Relaxed structures: P-421m BaSe3(101) on P-6m2 InSe(0001)

1 cell of BaSe3(101) on 4 of InSe(0001), with [010] along [1-100]; the film is strained by −4.6% and −4.6% in the plane and +3.9% along its normal. The learned potential PET-MAD placed the film on the substrate, for up to three pairs of terminations. DFT then relaxed up to 6 Å on each side of the interface, with the rest of the substrate held and the rest of the film rigid, and the same atoms of each slab alone.

The interface (14 Ba, 32 In and 74 Se atoms), relaxed in r2SCAN+rVV10:
120
Lattice="0 6.9732 0 -8.0519 0 0 0 0 76.8" pbc="T T F"
Se -8.047 0.007 8.745
Se -4.021 0.007 8.745
Se -6.034 3.493 8.745
Se -2.008 3.493 8.745
In -8.047 2.331 10.017
In -4.021 2.331 10.017
In -6.034 5.817 10.017
In -2.008 5.817 10.017
In -4.026 2.324 12.806
In 0 2.324 12.806
In -6.039 5.811 12.806
In -2.013 5.811 12.806
Se -4.026 0 14.074
Se 0 0 14.074
Se -6.039 3.487 14.074
Se -2.013 3.487 14.074
Se -6.039 1.162 17.196
Se -2.013 1.162 17.196
Se -4.026 4.649 17.196
Se 0 4.649 17.196
In -4.026 0 18.464
In 0 0 18.464
In -6.039 3.487 18.464
In -2.013 3.487 18.464
In -4.026 0 21.251
In 0 0 21.251
In -6.039 3.487 21.251
In -2.013 3.487 21.251
Se -6.039 1.162 22.519
Se -2.013 1.162 22.519
Se -4.026 4.649 22.519
Se 0 4.649 22.519
Se -4.026 0 25.641
Se 0 0 25.641
Se -6.039 3.487 25.641
Se -2.013 3.487 25.641
In -4.026 2.324 26.909
In 0 2.324 26.909
In -6.039 5.811 26.909
In -2.013 5.811 26.909
In -4.026 2.324 29.697
In 0 2.324 29.697
In -6.039 5.811 29.697
In -2.013 5.811 29.697
Se -4.026 0 30.964
Se 0 0 30.964
Se -6.039 3.487 30.964
Se -2.013 3.487 30.964
Se -6.039 1.162 34.086
Se -2.013 1.162 34.086
Se -4.026 4.649 34.086
Se 0 4.649 34.086
In -4.021 0.003 35.34
In -6.04 3.494 35.335
In -0.004 0 35.378
In -2.015 3.481 35.355
In -3.975 0.052 38.117
In -6.082 3.531 38.106
In -1.957 3.454 38.141
In 0 6.956 38.188
Se -6.003 1.209 39.347
Se -4.011 4.659 39.339
Se -1.998 1.162 39.472
Se -0.005 4.636 39.456
Se -6.772 6.719 41.953
Ba -4.045 5.257 42.78
Se -1.056 3.919 43.224
Se -3.748 1.861 43.281
Se -1.893 0.445 43.594
Se -7.321 5.355 43.822
Ba -7.134 1.768 44.541
Se -4.247 3.155 45.195
Se -4.778 6.676 45.735
Ba -1.921 5.254 46.315
Se -1.673 1.803 47.046
Se -7.133 3.91 47.203
Se -7.856 0.418 47.489
Se -5.271 5.313 47.612
Ba -4.957 1.776 48.293
Se -2.147 3.171 48.917
Se -2.731 6.641 49.521
Ba -7.957 5.249 50.163
Se -7.639 1.799 50.854
Se -5.088 3.893 50.951
Se -5.785 0.395 51.304
Se -3.251 5.313 51.413
Ba -2.937 1.776 52.095
Se -0.127 3.171 52.719
Se -0.711 6.641 53.323
Ba -5.937 5.249 53.965
Se -5.619 1.799 54.656
Se -3.068 3.893 54.753
Se -3.765 0.395 55.106
Se -1.231 5.313 55.215
Ba -0.917 1.776 55.897
Se -6.159 3.171 56.521
Se -6.743 6.641 57.125
Ba -3.917 5.249 57.767
Se -3.599 1.799 58.458
Se -1.048 3.893 58.555
Se -1.745 0.395 58.908
Se -7.263 5.313 59.017
Ba -6.949 1.776 59.698
Se -4.139 3.171 60.323
Se -4.723 6.641 60.927
Ba -1.897 5.249 61.569
Se -1.579 1.799 62.26
Se -7.08 3.893 62.357
Se -7.774 0.397 62.684
Se -5.223 5.293 62.802
Ba -4.956 1.76 63.514
Se -2.115 3.186 64.1
Se -2.63 6.646 64.629
Ba -7.827 5.227 65.385
Se -7.63 1.912 66.166
Se -5.011 3.888 66.189
Se -3.188 5.348 66.524
Se -5.822 0.435 66.625
Ba -2.842 1.775 67.05
Se -0.157 3.204 68.057

The strained slab of P-421m BaSe3(101) alone (14 Ba and 42 Se atoms), relaxed in r2SCAN+rVV10:
56
Lattice="0 6.9732 0 -8.0519 0 0 0 0 40.32" pbc="T T F"
Se -6.747 6.709 7.058
Ba -4.051 5.277 8.031
Se -1.046 3.963 8.478
Se -3.753 1.876 8.559
Se -1.897 0.461 8.866
Se -7.298 5.426 8.959
Ba -7.12 1.768 9.714
Se -4.258 3.187 10.456
Se -4.779 6.694 10.976
Ba -1.929 5.272 11.566
Se -1.684 1.825 12.28
Se -7.146 3.928 12.421
Se -7.863 0.441 12.708
Se -5.292 5.331 12.847
Ba -4.978 1.795 13.528
Se -2.167 3.189 14.152
Se -2.751 6.66 14.756
Ba -7.977 5.268 15.398
Se -7.66 1.817 16.089
Se -5.109 3.911 16.186
Se -5.805 0.413 16.54
Se -3.272 5.331 16.649
Ba -2.958 1.795 17.33
Se -0.147 3.189 17.954
Se -0.731 6.66 18.558
Ba -5.957 5.268 19.2
Se -5.64 1.817 19.891
Se -3.089 3.911 19.988
Se -3.785 0.413 20.341
Se -1.252 5.331 20.451
Ba -0.938 1.795 21.132
Se -6.179 3.189 21.756
Se -6.763 6.66 22.36
Ba -3.938 5.268 23.002
Se -3.62 1.817 23.693
Se -1.069 3.911 23.79
Se -1.765 0.413 24.143
Se -7.284 5.331 24.253
Ba -6.97 1.795 24.934
Se -4.16 3.189 25.558
Se -4.744 6.66 26.162
Ba -1.918 5.268 26.804
Se -1.6 1.817 27.495
Se -7.101 3.911 27.592
Se -7.794 0.415 27.919
Se -5.244 5.311 28.037
Ba -4.977 1.779 28.749
Se -2.136 3.205 29.335
Se -2.651 6.665 29.864
Ba -7.848 5.245 30.62
Se -7.651 1.931 31.401
Se -5.032 3.907 31.424
Se -3.208 5.367 31.759
Se -5.842 0.454 31.86
Ba -2.863 1.794 32.285
Se -0.177 3.223 33.292
